Relaxed point defects in Ca5Al2Sb6 (Pbam)

Each is one defect in a periodic cell, named by the atoms that it adds and removes. Nearby atoms may have rearranged, and its site needn't be the most stable one. Unless it was free, the lattice is the bulk crystal's, which may come from another functional.

Al in place of one Sb atom (Al13Ca30Sb35, charge -3, atomic moments summing to 0.5 μB), relaxed in r2SCAN+rVV10:
78
Lattice="-12.0325 0 0 0 0 -13.3696 0 -14.0158 0" pbc="T T T"
Ca -4.903 -10.464 -13.363
Sb -1.979 -11.523 -13.328
Ca -10.972 -10.527 -13.326
Ca -1.079 -3.473 -13.342
Sb -10.072 -2.481 -13.35
Sb -10.136 -12.747 -11.153
Sb -5.749 -12.607 -11.155
Sb -0.247 -5.688 -11.15
Al -8.076 -11.037 -11.147
Al -1.912 -9.836 -11.135
Al -11.73 -8.354 -11.138
Sb -4.182 -8.324 -11.143
Sb -7.887 -5.69 -11.147
Al -10.029 -4.066 -11.149
Al -3.994 -2.965 -11.148
Sb -6.321 -1.416 -11.149
Sb -1.919 -1.273 -11.148
Sb -1.989 -11.535 -8.969
Ca -10.978 -10.539 -8.974
Ca -1.082 -3.464 -8.955
Ca -0.013 -14.007 -8.925
Ca -8.108 -13.837 -8.922
Ca -4.913 -10.47 -8.926
Sb -7.977 -9.52 -8.904
Ca -2.051 -7.211 -8.9
Ca -6.021 -7.01 -8.895
Ca -9.98 -6.845 -8.9
Sb -4.064 -4.504 -8.916
Ca -7.129 -3.546 -8.914
Sb -10.072 -2.474 -8.945
Ca -3.943 -0.162 -8.92
Sb -10.144 -12.761 -6.699
Sb -5.751 -12.609 -6.688
Al -8.083 -11.057 -6.688
Al -1.989 -10.048 -6.707
Sb -11.754 -8.554 -6.704
Sb -4.114 -8.342 -6.675
Sb -7.933 -5.681 -6.677
Sb -0.298 -5.467 -6.703
Al -10.065 -3.99 -6.694
Al -3.968 -2.962 -6.688
Sb -6.305 -1.415 -6.68
Sb -1.909 -1.254 -6.698
Ca -8.114 -13.836 -4.455
Sb -1.983 -11.564 -4.458
Ca -10.967 -10.589 -4.453
Ca -4.916 -10.477 -4.455
Sb -7.993 -9.506 -4.465
Ca -1.962 -7.224 -4.468
Ca -6.021 -7.009 -4.462
Ca -10.088 -6.802 -4.465
Sb -4.054 -4.512 -4.464
Ca -7.131 -3.548 -4.458
Ca -1.083 -3.427 -4.453
Ca -3.938 -0.183 -4.454
Ca -0.006 -0.002 -4.451
Sb -10.062 -2.457 -4.449
Sb -10.144 -12.749 -2.217
Sb -5.746 -12.607 -2.23
Al -8.082 -11.05 -2.237
Al -1.986 -10.033 -2.216
Sb -11.747 -8.544 -2.204
Sb -4.111 -8.336 -2.245
Sb -7.929 -5.685 -2.241
Sb -0.309 -5.482 -2.227
Al -10.063 -4.012 -2.224
Al -3.963 -2.971 -2.231
Sb -6.297 -1.416 -2.228
Sb -1.908 -1.265 -2.22
Ca -0.016 -14.009 -0.007
Ca -8.113 -13.841 -0.01
Sb -7.969 -9.516 -0.018
Ca -2.049 -7.219 -0.02
Ca -6.017 -7.011 -0.023
Ca -9.978 -6.85 -0.01
Sb -4.064 -4.512 -0.004
Ca -7.13 -3.551 -0.014
Ca -3.932 -0.156 -0.003

Sb in place of one Ca atom (Al12Ca29Sb37, charge -1), relaxed in r2SCAN+rVV10:
78
Lattice="-12.0325 0 0 0 0 -13.3696 0 -14.0158 0" pbc="T T T"
Sb -1.968 -11.517 -13.366
Ca -7.13 -3.538 -13.35
Ca -3.929 -0.203 -13.351
Ca -12.01 -13.967 -13.283
Ca -8.072 -13.867 -13.286
Sb -10.081 -2.48 -13.334
Al -2.013 -9.947 -11.155
Sb -11.693 -8.471 -11.222
Sb -4.148 -8.32 -11.182
Sb -7.923 -5.717 -11.153
Sb -0.307 -5.652 -11.157
Al -3.975 -2.986 -11.156
Sb -5.699 -12.605 -11.147
Al -8.059 -11.086 -11.098
Al -10.029 -4.065 -11.145
Sb -6.286 -1.412 -11.096
Sb -1.879 -1.322 -11.139
Sb -10.09 -12.797 -11.047
Ca -12.028 -14.014 -8.909
Ca -8.099 -13.877 -8.855
Sb -1.939 -11.484 -8.915
Ca -10.92 -10.55 -8.916
Ca -4.903 -10.457 -8.924
Sb -7.961 -9.506 -8.899
Ca -2.088 -7.21 -8.922
Ca -6.032 -7.011 -8.918
Ca -9.979 -6.831 -8.926
Sb -4.076 -4.528 -8.93
Ca -7.142 -3.568 -8.905
Ca -1.105 -3.484 -8.94
Sb -10.099 -2.522 -8.912
Ca -3.901 -0.167 -8.929
Sb -10.158 -12.693 -6.657
Sb -5.727 -12.609 -6.718
Al -8.059 -11.041 -6.677
Al -2.028 -9.949 -6.677
Sb -4.137 -8.298 -6.678
Sb -7.943 -5.717 -6.664
Sb -0.313 -5.594 -6.694
Al -10.024 -4.035 -6.669
Al -3.965 -2.988 -6.704
Sb -6.271 -1.421 -6.684
Sb -1.882 -1.311 -6.712
Sb -11.734 -8.4 -6.638
Ca -0.036 -14.003 -4.485
Ca -8.044 -13.834 -4.527
Sb -1.967 -11.516 -4.48
Ca -4.92 -10.47 -4.481
Sb -4.081 -4.483 -4.459
Ca -7.139 -3.534 -4.458
Sb -10.061 -2.427 -4.48
Ca -3.922 -0.184 -4.49
Ca -10.948 -10.571 -4.361
Sb -7.987 -9.517 -4.44
Ca -2.084 -7.12 -4.419
Ca -6.042 -6.993 -4.438
Ca -1.106 -3.386 -4.426
Ca -10.032 -6.816 -4.327
Sb -5.67 -12.635 -2.263
Al -7.962 -11.109 -2.263
Sb -0.327 -5.404 -2.302
Sb -10.072 -12.866 -2.216
Al -2.032 -9.991 -2.24
Sb -4.165 -8.341 -2.243
Sb -7.921 -5.634 -2.227
Al -10.092 -3.968 -2.241
Al -3.971 -2.933 -2.232
Sb -6.328 -1.403 -2.21
Sb -1.931 -1.182 -2.219
Sb -11.738 -8.576 -2.086
Sb -10.948 -10.747 -0.407
Ca -2.018 -7.18 -0.106
Ca -10.075 -6.755 -0.101
Ca -1.094 -3.436 -0.074
Ca -4.946 -10.486 -0.026
Sb -8.097 -9.597 -0.013
Ca -6.073 -7.019 -0.039
Sb -4.074 -4.511 -0.024

Sb in place of one Ca atom (Al12Ca29Sb37, charge -3), relaxed in r2SCAN+rVV10:
78
Lattice="-12.0325 0 0 0 0 -13.3696 0 -14.0158 0" pbc="T T T"
Sb -8.136 -9.633 -13.365
Ca -6.086 -7.017 -13.368
Ca -7.121 -3.533 -13.366
Sb -10.045 -2.431 -13.362
Sb -11.67 -8.709 -11.362
Al -1.999 -9.999 -11.157
Sb -4.141 -8.329 -11.166
Sb -7.94 -5.659 -11.155
Al -3.938 -2.943 -11.155
Sb -10.018 -12.93 -11.054
Sb -5.681 -12.616 -11.128
Al -8.035 -11.136 -11.092
Sb -0.326 -5.4 -11.109
Al -10.105 -3.967 -11.127
Sb -6.281 -1.417 -11.11
Sb -1.912 -1.183 -11.146
Ca -10.068 -6.833 -9.077
Ca -10.919 -10.6 -9.008
Ca -2.053 -7.144 -8.988
Ca -1.096 -3.403 -8.961
Ca -12.028 -14.004 -8.901
Sb -1.96 -11.509 -8.891
Ca -4.901 -10.449 -8.913
Sb -7.968 -9.511 -8.918
Ca -6.039 -7 -8.942
Sb -4.072 -4.498 -8.927
Ca -7.153 -3.569 -8.899
Sb -10.064 -2.465 -8.857
Ca -3.905 -0.16 -8.905
Ca -8.058 -13.878 -8.827
Sb -10.155 -12.682 -6.688
Sb -5.72 -12.596 -6.693
Al -8.06 -11.027 -6.68
Al -2.018 -9.942 -6.682
Sb -11.722 -8.402 -6.691
Sb -4.114 -8.274 -6.681
Sb -7.976 -5.77 -6.684
Sb -0.333 -5.594 -6.693
Al -10.038 -4.068 -6.675
Al -3.949 -2.989 -6.688
Sb -6.252 -1.429 -6.675
Sb -1.88 -1.295 -6.685
Ca -12.027 -14.005 -4.469
Ca -8.061 -13.887 -4.54
Sb -1.955 -11.506 -4.477
Ca -4.899 -10.453 -4.457
Sb -4.069 -4.498 -4.451
Ca -7.15 -3.574 -4.466
Sb -10.061 -2.466 -4.496
Ca -3.906 -0.161 -4.468
Ca -10.922 -10.597 -4.371
Sb -7.967 -9.512 -4.442
Ca -2.051 -7.138 -4.382
Ca -6.037 -6.998 -4.426
Ca -1.09 -3.404 -4.407
Ca -10.048 -6.848 -4.292
Sb -10.017 -12.925 -2.318
Sb -5.683 -12.621 -2.258
Al -8.034 -11.136 -2.272
Sb -0.328 -5.396 -2.266
Al -1.999 -9.997 -2.21
Sb -4.14 -8.326 -2.206
Sb -7.938 -5.658 -2.207
Al -10.106 -3.97 -2.232
Al -3.939 -2.946 -2.222
Sb -6.284 -1.42 -2.244
Sb -1.916 -1.182 -2.226
Sb -11.665 -8.71 -2.01
Ca -11.961 -13.898 -0.004
Ca -8.045 -13.858 0.001
Sb -2.028 -11.555 0
Sb -10.991 -10.713 -0.006
Ca -4.961 -10.481 -0.003
Ca -1.897 -7.189 -0.002
Ca -10.205 -6.686 -0.002
Sb -4.05 -4.509 -0.003
Ca -1.066 -3.386 -0.001
Ca -3.933 -0.19 -0.001

Sb in place of one Ca atom (Al12Ca29Sb37, charge -5), relaxed in r2SCAN+rVV10:
78
Lattice="-12.0325 0 0 0 0 -13.3696 0 -14.0158 0" pbc="T T T"
Sb -7.887 -9.484 -13.362
Ca -7.091 -3.668 -13.366
Sb -10.045 -2.518 -13.363
Sb -10.147 -12.659 -11.18
Sb -5.814 -12.308 -11.249
Sb -8.033 -5.898 -11.157
Al -10.059 -4.088 -11.161
Sb -6.282 -1.713 -11.171
Sb -1.91 -1.364 -11.173
Al -8.056 -10.952 -11.06
Al -1.996 -9.942 -11.131
Sb -11.694 -8.388 -11.106
Sb -3.998 -8.152 -11.089
Al -4.034 -3.101 -11.138
Sb -0.347 -5.596 -11.046
Ca -7.977 -13.856 -9.1
Ca -4.08 -0.185 -9.11
Sb -2.01 -11.598 -9
Ca -4.946 -10.449 -9.018
Sb -10.028 -2.452 -8.991
Ca -0.004 -0.014 -8.956
Ca -6.006 -7.031 -8.86
Ca -7.086 -3.549 -8.94
Ca -10.955 -10.633 -8.841
Sb -8.035 -9.448 -8.825
Sb -4.037 -4.555 -8.836
Ca -1.12 -3.376 -8.811
Ca -1.984 -7.15 -8.701
Ca -10.12 -6.812 -8.718
Sb -10.023 -12.914 -6.69
Sb -5.682 -12.603 -6.701
Al -8.037 -11.121 -6.692
Al -2.013 -10.149 -6.699
Sb -11.845 -8.702 -6.701
Sb -4.154 -8.431 -6.688
Sb -7.911 -5.614 -6.693
Sb -0.222 -5.302 -6.671
Al -10.05 -3.865 -6.675
Al -4.025 -2.903 -6.676
Sb -6.364 -1.389 -6.681
Sb -2.043 -1.096 -6.681
Ca -1.973 -7.166 -4.655
Ca -10.114 -6.825 -4.667
Ca -10.951 -10.628 -4.557
Sb -8.034 -9.443 -4.551
Ca -6.005 -7.023 -4.522
Sb -4.037 -4.546 -4.516
Ca -1.118 -3.372 -4.53
Sb -2.012 -11.593 -4.399
Ca -4.949 -10.446 -4.38
Ca -7.093 -3.555 -4.424
Sb -10.03 -2.443 -4.357
Ca -0.004 -0.005 -4.414
Ca -7.973 -13.849 -4.277
Ca -4.084 -0.175 -4.265
Al -8.034 -10.944 -2.313
Al -2.008 -9.949 -2.253
Sb -11.703 -8.403 -2.288
Sb -4.001 -8.149 -2.287
Sb -0.332 -5.602 -2.309
Sb -10.137 -12.646 -2.2
Sb -8.017 -5.892 -2.225
Al -10.049 -4.09 -2.201
Al -4.041 -3.083 -2.221
Sb -6.295 -1.706 -2.192
Sb -1.916 -1.346 -2.191
Sb -5.778 -12.291 -2.143
Ca -7.873 -13.821 -0.008
Sb -1.917 -11.493 -0.007
Ca -10.92 -10.483 -0.005
Ca -4.764 -10.318 -0.002
Sb -9.571 -7.155 -0.012
Ca -1.966 -7.175 -0.004
Ca -5.907 -7.002 0.001
Sb -3.965 -4.622 -0.002
Ca -1.063 -3.504 -0.001
Ca -4.184 -0.244 0
Ca -12.031 -0.009 -0.004

Sb in place of one Ca atom (Al12Ca29Sb37, charge -2, atomic moments summing to 0.4 μB), relaxed in r2SCAN+rVV10:
78
Lattice="-12.0325 0 0 0 0 -13.3696 0 -14.0158 0" pbc="T T T"
Ca -4.951 -10.484 -13.364
Sb -8.109 -9.605 -13.367
Ca -6.077 -7.016 -13.352
Sb -4.059 -4.513 -13.364
Ca -1.961 -7.182 -13.318
Ca -10.128 -6.727 -13.307
Ca -1.075 -3.415 -13.341
Sb -10.973 -10.697 -13.225
Sb -11.703 -8.652 -11.323
Al -3.951 -2.939 -11.152
Sb -1.919 -1.182 -11.156
Sb -10.061 -12.852 -11.13
Sb -5.679 -12.625 -11.13
Al -7.997 -11.108 -11.105
Al -2.014 -9.999 -11.142
Sb -4.151 -8.335 -11.149
Sb -7.928 -5.645 -11.148
Sb -0.32 -5.401 -11.096
Al -10.097 -3.965 -11.124
Sb -6.303 -1.413 -11.129
Ca -10.053 -6.82 -9.059
Ca -10.932 -10.579 -8.996
Ca -2.064 -7.134 -8.972
Ca -1.101 -3.395 -8.957
Ca -0.01 -14.001 -8.91
Ca -8.061 -13.854 -8.853
Sb -1.962 -11.515 -8.888
Ca -4.909 -10.459 -8.905
Sb -7.974 -9.508 -8.921
Ca -6.039 -6.994 -8.936
Sb -4.075 -4.49 -8.925
Ca -7.146 -3.551 -8.903
Sb -10.065 -2.448 -8.866
Ca -3.91 -0.17 -8.898
Sb -10.154 -12.689 -6.707
Sb -5.722 -12.601 -6.686
Al -8.057 -11.032 -6.686
Al -2.024 -9.948 -6.684
Sb -11.731 -8.395 -6.71
Sb -4.124 -8.285 -6.686
Sb -7.961 -5.745 -6.692
Sb -0.323 -5.589 -6.693
Al -10.031 -4.05 -6.679
Al -3.954 -2.987 -6.684
Sb -6.262 -1.423 -6.679
Sb -1.875 -1.306 -6.676
Ca -12.025 -14.011 -4.468
Ca -8.076 -13.886 -4.53
Sb -1.945 -11.501 -4.467
Ca -4.899 -10.457 -4.454
Sb -7.962 -9.509 -4.454
Sb -4.065 -4.512 -4.451
Ca -7.142 -3.571 -4.466
Sb -10.075 -2.489 -4.471
Ca -3.903 -0.17 -4.464
Ca -10.921 -10.579 -4.415
Ca -2.063 -7.179 -4.412
Ca -6.031 -7.003 -4.439
Ca -10.004 -6.849 -4.364
Ca -1.087 -3.453 -4.411
Sb -10.045 -12.867 -2.321
Sb -5.686 -12.617 -2.253
Al -8.038 -11.113 -2.273
Sb -6.284 -1.419 -2.252
Al -2.009 -9.979 -2.214
Sb -4.143 -8.324 -2.199
Sb -7.928 -5.685 -2.21
Sb -0.296 -5.528 -2.236
Al -10.06 -4.011 -2.224
Al -3.957 -2.968 -2.222
Sb -1.898 -1.253 -2.233
Sb -11.677 -8.625 -2.069
Ca -11.985 -13.937 -0.054
Ca -8.056 -13.861 -0.036
Sb -1.991 -11.536 -0.001
Ca -7.122 -3.535 -0.007
Sb -10.06 -2.451 -0.007
Ca -3.928 -0.195 -0.014

Sb in place of one Ca atom (Al12Ca29Sb37, charge -6, atomic moments summing to 0.4 μB), relaxed in r2SCAN+rVV10:
78
Lattice="-12.0325 0 0 0 0 -13.3696 0 -14.0158 0" pbc="T T T"
Ca -7.093 -3.675 -13.36
Ca -4.185 -0.223 -13.367
Sb -1.944 -11.526 -13.347
Sb -10.026 -2.498 -13.344
Sb -10.149 -12.656 -11.177
Sb -5.827 -12.294 -11.239
Sb -8.059 -5.929 -11.177
Al -10.063 -4.102 -11.168
Sb -6.27 -1.713 -11.169
Sb -1.911 -1.364 -11.167
Al -8.069 -10.933 -11.07
Al -1.993 -9.937 -11.13
Sb -11.691 -8.393 -11.115
Sb -3.982 -8.136 -11.1
Al -4.026 -3.107 -11.143
Sb -0.36 -5.594 -11.046
Ca -7.974 -13.857 -9.105
Ca -4.081 -0.18 -9.109
Sb -2.01 -11.592 -8.993
Ca -4.939 -10.434 -9.016
Ca -7.098 -3.572 -8.961
Sb -10.03 -2.458 -8.994
Ca -0.004 -0.013 -8.956
Ca -6.009 -7.026 -8.869
Ca -10.954 -10.629 -8.837
Sb -8.035 -9.443 -8.822
Sb -4.036 -4.558 -8.837
Ca -1.119 -3.38 -8.809
Ca -1.973 -7.151 -8.687
Ca -10.125 -6.811 -8.713
Sb -10.016 -12.915 -6.696
Sb -5.681 -12.597 -6.7
Al -8.035 -11.114 -6.688
Al -2.009 -10.143 -6.688
Sb -11.831 -8.711 -6.683
Sb -4.144 -8.418 -6.675
Sb -7.915 -5.626 -6.682
Sb -0.231 -5.289 -6.654
Al -10.049 -3.868 -6.674
Al -4.019 -2.909 -6.675
Sb -6.357 -1.396 -6.694
Sb -2.044 -1.093 -6.684
Ca -1.919 -7.164 -4.587
Ca -10.161 -6.813 -4.606
Ca -10.94 -10.665 -4.523
Sb -8.036 -9.443 -4.543
Ca -6.002 -7.024 -4.498
Sb -4.031 -4.547 -4.515
Ca -1.113 -3.339 -4.492
Sb -2.021 -11.61 -4.407
Ca -4.941 -10.441 -4.368
Ca -7.095 -3.557 -4.425
Sb -10.006 -2.414 -4.383
Ca -0.003 -0.005 -4.412
Ca -7.953 -13.854 -4.286
Ca -4.093 -0.17 -4.267
Al -8.055 -10.953 -2.305
Sb -11.69 -8.553 -2.314
Sb -3.991 -8.173 -2.276
Sb -0.329 -5.46 -2.319
Sb -10.095 -12.736 -2.196
Al -1.977 -9.991 -2.234
Sb -8.027 -5.864 -2.225
Al -10.083 -4.035 -2.21
Al -4.024 -3.073 -2.22
Sb -6.292 -1.716 -2.19
Sb -1.952 -1.272 -2.185
Sb -5.79 -12.287 -2.143
Ca -10.939 -10.521 -0.051
Sb -9.664 -7.172 -0.118
Ca -1.901 -7.17 -0.066
Ca -7.87 -13.834 -0.007
Ca -4.777 -10.316 -0.001
Sb -7.916 -9.466 -0.007
Ca -5.911 -6.999 -0.011
Sb -3.95 -4.626 -0.008
Ca -1.048 -3.478 -0.037
Ca -12.031 -0.015 0.001

Sb in place of one Al atom (Al11Ca30Sb37, charge -2), relaxed in r2SCAN+rVV10:
78
Lattice="-12.0325 0 0 0 0 -13.3696 0 -14.0158 0" pbc="T T T"
Ca -5.99 -6.999 -13.359
Sb -4.027 -4.482 -13.362
Ca -10.988 -10.556 -13.27
Sb -7.981 -9.516 -13.347
Ca -2.038 -7.183 -13.261
Ca -9.973 -6.865 -13.257
Ca -0.975 -3.454 -13.298
Sb -9.719 -3.436 -11.152
Sb -10.088 -12.802 -11.148
Sb -5.661 -12.6 -11.145
Al -8.014 -11.086 -11.141
Al -2.103 -10.148 -11.137
Sb -12 -8.534 -11.137
Sb -4.166 -8.379 -11.137
Sb -7.829 -5.765 -11.145
Sb -11.885 -5.469 -11.138
Al -4.008 -2.937 -11.143
Sb -6.38 -1.393 -11.14
Sb -1.903 -1.261 -11.141
Ca -10.992 -10.561 -9.011
Ca -2.041 -7.175 -9.016
Ca -9.969 -6.858 -9.014
Ca -0.972 -3.457 -8.974
Ca -0.018 -13.987 -8.921
Ca -8.058 -13.758 -8.851
Ca -4.933 -10.479 -8.894
Sb -7.988 -9.517 -8.928
Ca -5.998 -7 -8.923
Sb -4.028 -4.484 -8.925
Ca -7.143 -3.513 -8.913
Ca -3.94 -0.215 -8.875
Sb -2.018 -11.601 -8.847
Sb -10.024 -2.251 -8.456
Sb -10.197 -12.644 -6.682
Sb -5.753 -12.599 -6.661
Al -8.085 -11.021 -6.681
Al -2.009 -9.985 -6.688
Sb -11.714 -8.44 -6.71
Sb -4.098 -8.305 -6.697
Sb -7.906 -5.719 -6.696
Sb -0.306 -5.618 -6.698
Al -3.945 -2.974 -6.682
Sb -1.853 -1.335 -6.681
Al -10.022 -4.1 -6.61
Sb -6.27 -1.409 -6.648
Ca -8.128 -13.827 -4.455
Sb -1.944 -11.519 -4.452
Ca -10.943 -10.514 -4.458
Ca -4.891 -10.458 -4.455
Sb -7.951 -9.489 -4.459
Ca -2.058 -7.205 -4.46
Ca -6.001 -7.002 -4.461
Ca -9.941 -6.855 -4.46
Sb -4.055 -4.516 -4.461
Ca -7.126 -3.558 -4.454
Ca -1.078 -3.495 -4.451
Ca -3.902 -0.197 -4.461
Ca -12.027 -0.017 -4.456
Sb -10.083 -2.533 -4.447
Sb -5.755 -12.6 -2.261
Al -10.024 -4.121 -2.306
Sb -6.27 -1.412 -2.255
Sb -10.196 -12.628 -2.239
Al -8.084 -11.013 -2.23
Al -2.012 -9.98 -2.22
Sb -11.713 -8.43 -2.202
Sb -4.098 -8.301 -2.216
Sb -7.906 -5.735 -2.218
Sb -0.32 -5.621 -2.201
Al -3.947 -2.976 -2.237
Sb -1.862 -1.328 -2.235
Sb -10.026 -2.26 -0.477
Ca -8.058 -13.758 -0.072
Sb -2.012 -11.596 -0.062
Ca -0.019 -13.99 -0.001
Ca -4.928 -10.478 -0.017
Ca -7.144 -3.516 -0.001
Ca -3.943 -0.218 -0.038

Sb in place of one Al atom (Al11Ca30Sb37, charge -1, atomic moments summing to 0.4 μB), relaxed in r2SCAN+rVV10:
78
Lattice="-12.0325 0 0 0 0 -13.3696 0 -14.0158 0" pbc="T T T"
Sb -7.977 -9.509 -13.35
Ca -6.006 -6.991 -13.36
Sb -4.026 -4.493 -13.368
Ca -10.962 -10.574 -13.309
Ca -2.057 -7.208 -13.294
Ca -9.982 -6.875 -13.279
Ca -0.986 -3.477 -13.307
Sb -10.097 -12.79 -11.144
Sb -5.683 -12.607 -11.145
Al -8.035 -11.072 -11.14
Al -2.122 -10.131 -11.137
Sb -11.954 -8.586 -11.139
Sb -4.178 -8.368 -11.139
Sb -7.892 -5.641 -11.143
Sb -0.036 -5.639 -11.139
Sb -9.959 -3.533 -11.147
Al -3.968 -2.953 -11.145
Sb -6.315 -1.396 -11.138
Sb -1.864 -1.283 -11.143
Ca -10.968 -10.575 -8.969
Ca -2.063 -7.204 -8.985
Ca -9.984 -6.872 -8.994
Ca -0.985 -3.478 -8.972
Ca -0.019 -13.98 -8.915
Ca -8.035 -13.742 -8.87
Sb -2.007 -11.578 -8.855
Ca -4.932 -10.479 -8.894
Sb -7.983 -9.51 -8.928
Ca -6.014 -6.99 -8.92
Sb -4.028 -4.493 -8.922
Ca -7.111 -3.495 -8.883
Ca -3.922 -0.213 -8.884
Sb -9.996 -2.244 -8.516
Sb -10.168 -12.667 -6.679
Sb -5.732 -12.593 -6.664
Al -8.07 -11.02 -6.677
Al -2.023 -9.975 -6.685
Sb -11.723 -8.43 -6.7
Sb -4.117 -8.303 -6.696
Sb -7.903 -5.715 -6.697
Sb -0.298 -5.613 -6.698
Al -3.942 -2.972 -6.683
Sb -1.839 -1.338 -6.687
Al -10.008 -4.091 -6.623
Sb -6.259 -1.395 -6.649
Ca -8.111 -13.823 -4.454
Sb -1.939 -11.509 -4.454
Ca -10.933 -10.521 -4.454
Ca -4.895 -10.454 -4.455
Sb -7.952 -9.485 -4.458
Ca -2.07 -7.197 -4.458
Ca -6.002 -7.003 -4.46
Ca -9.94 -6.849 -4.457
Sb -4.056 -4.513 -4.461
Ca -7.119 -3.546 -4.456
Ca -1.079 -3.487 -4.458
Sb -10.077 -2.518 -4.451
Ca -3.888 -0.192 -4.459
Ca -12.022 -0.006 -4.456
Sb -5.732 -12.593 -2.255
Al -10.007 -4.103 -2.294
Sb -6.261 -1.397 -2.254
Sb -10.168 -12.652 -2.239
Al -8.068 -11.014 -2.234
Al -2.027 -9.971 -2.226
Sb -11.724 -8.42 -2.205
Sb -4.118 -8.3 -2.218
Sb -7.9 -5.725 -2.216
Sb -0.304 -5.612 -2.214
Al -3.943 -2.974 -2.237
Sb -1.845 -1.336 -2.227
Sb -9.995 -2.249 -0.408
Sb -2.003 -11.572 -0.057
Ca -0.018 -13.979 -0.004
Ca -8.035 -13.74 -0.049
Ca -4.93 -10.477 -0.019
Ca -7.11 -3.496 -0.029
Ca -3.924 -0.214 -0.028

Sb in place of one Al atom (Al23Ca60Sb73, charge +2), relaxed in r2SCAN+rVV10:
156
Lattice="12.0325 0 13.3696 -12.0325 0 13.3696 12.0325 -14.0158 0" pbc="T T T"
Al 10.003 -9.964 2.222
Sb 7.912 -8.302 2.224
Sb 4.143 -5.694 2.231
Al 2.04 -4.038 2.232
Sb 10.106 -11.497 4.448
Ca 7.129 -10.471 4.445
Ca 12.04 -14.01 4.454
Ca 9.921 -7.227 4.521
Ca 6.017 -7.003 4.455
Ca 2.096 -6.814 4.456
Ca 4.915 -3.536 4.455
Sb 1.946 -2.496 4.46
Sb 13.908 -12.691 6.687
Sb 6.33 -12.6 6.673
Al 3.989 -11.055 6.689
Al 9.991 -9.984 6.695
Sb 12.327 -8.421 6.712
Sb 7.882 -8.335 6.693
Sb 4.146 -5.691 6.684
Sb -0.29 -5.603 6.678
Al 2.039 -4.047 6.679
Al 8.051 -2.956 6.688
Sb 5.726 -1.4 6.683
Sb -1.873 -1.311 6.676
Ca 3.935 -13.817 8.927
Ca 15.966 -13.816 8.904
Sb 10.095 -11.519 8.918
Ca 1.111 -10.553 8.897
Ca 13.143 -10.552 8.936
Ca 7.123 -10.486 8.92
Sb 4.075 -9.514 8.914
Sb 16.109 -9.512 8.92
Ca 9.936 -7.193 8.918
Ca 6.021 -7.008 8.899
Ca 2.106 -6.851 8.885
Sb -4.068 -4.505 8.908
Sb 7.964 -4.506 8.909
Ca -1.106 -3.46 8.907
Ca 4.925 -3.527 8.902
Ca 10.926 -3.459 8.911
Sb 1.95 -2.494 8.908
Ca -3.922 -0.179 8.907
Ca 8.111 -0.176 8.911
Ca 0.003 0.001 8.903
Sb 1.876 -12.693 11.144
Sb 6.315 -12.609 11.139
Sb 18.362 -12.598 11.134
Al 16.022 -11.052 11.142
Al 3.983 -11.048 11.144
Al 10.001 -9.969 11.136
Sb 0.294 -8.425 11.128
Sb 7.897 -8.323 11.128
Sb 4.153 -5.693 11.134
Sb -0.282 -5.617 11.13
Sb 11.74 -5.603 11.126
Al 2.034 -4.101 11.074
Al -3.981 -2.955 11.131
Al 8.051 -2.959 11.134
Sb 5.729 -1.378 11.128
Sb -1.881 -1.283 11.127
Sb 10.159 -1.31 11.143
Sb 13.92 -12.733 11.159
Sb 12.324 -8.405 11.159
Sb -6.307 -1.398 11.159
Sb 1.969 -2.342 13.174
Ca -2.109 -7.227 13.303
Ca 6.045 -7.016 13.305
Ca 2.117 -6.894 13.304
Ca 4.959 -3.496 13.326
Ca -1.131 -3.432 13.295
Ca 0.007 -14.011 13.371
Ca 11.987 -13.947 13.389
Ca 3.924 -13.833 13.373
Ca 16.03 -13.728 13.383
Sb -1.93 -11.499 13.37
Sb 10.075 -11.481 13.377
Ca 1.108 -10.546 13.382
Ca 7.114 -10.469 13.37
Ca 13.143 -10.534 13.38
Ca 19.16 -10.469 13.371
Sb 4.076 -9.506 13.379
Sb 16.11 -9.508 13.368
Ca 9.943 -7.19 13.367
Ca -6.016 -7.002 13.368
Ca 14.127 -6.813 13.377
Sb -4.064 -4.511 13.357
Sb 7.962 -4.504 13.366
Ca -7.118 -3.537 13.375
Ca 10.934 -3.471 13.365
Sb 13.979 -2.496 13.374
Ca -3.924 -0.186 13.372
Ca 8.123 -0.18 13.364
Sb 1.883 -12.698 15.6
Sb 13.923 -12.703 15.601
Sb 6.317 -12.611 15.588
Sb 18.354 -12.613 15.587
Al 3.99 -11.053 15.601
Al 16.018 -11.03 15.601
Al 9.976 -9.938 15.595
Sb 12.313 -8.397 15.608
Sb 0.31 -8.324 15.606
Sb 7.86 -8.288 15.595
Sb 4.122 -5.694 15.597
Sb -0.493 -5.567 15.595
Sb 11.742 -5.597 15.588
Sb 1.944 -3.916 15.6
Al -3.974 -2.983 15.594
Al 8.05 -2.964 15.592
Sb -6.29 -1.406 15.605
Sb -1.84 -1.352 15.595
Sb 5.714 -1.401 15.604
Sb 10.154 -1.311 15.594
Ca 11.984 -13.945 17.807
Ca 3.925 -13.832 17.828
Ca 16.032 -13.73 17.816
Sb 10.072 -11.482 17.811
Ca 1.11 -10.546 17.82
Ca 7.113 -10.469 17.818
Ca 13.143 -10.535 17.825
Sb 4.079 -9.507 17.825
Sb 16.112 -9.509 17.836
Ca 9.942 -7.189 17.821
Sb -4.066 -4.511 17.832
Sb 7.959 -4.506 17.819
Ca 10.932 -3.471 17.821
Ca -3.925 -0.186 17.817
Ca 8.123 -0.181 17.823
Ca 6.041 -7.015 17.887
Ca 2.116 -6.895 17.895
Ca 4.955 -3.495 17.873
Ca -1.133 -3.431 17.894
Sb 1.965 -2.337 18.029
Sb 13.923 -12.739 20.044
Sb 6.312 -12.61 20.04
Al 3.984 -11.046 20.058
Al 9.997 -9.969 20.052
Sb 12.319 -8.409 20.055
Sb 7.895 -8.319 20.06
Sb 4.151 -5.692 20.064
Sb -0.283 -5.613 20.05
Al 2.032 -4.098 20.126
Al 8.053 -2.961 20.052
Sb 5.732 -1.382 20.081
Sb -1.882 -1.284 20.063
Sb 10.095 -11.518 22.269
Ca 7.123 -10.483 22.268
Ca 9.937 -7.193 22.269
Ca 6.02 -7.006 22.296
Ca 2.106 -6.851 22.315
Ca 4.924 -3.527 22.3
Sb 1.95 -2.49 22.294
Ca 0.001 0.001 22.292
Al 9.99 -9.985 24.493
Sb 7.886 -8.332 24.496
Sb 4.142 -5.69 24.516
Al 2.035 -4.046 24.521
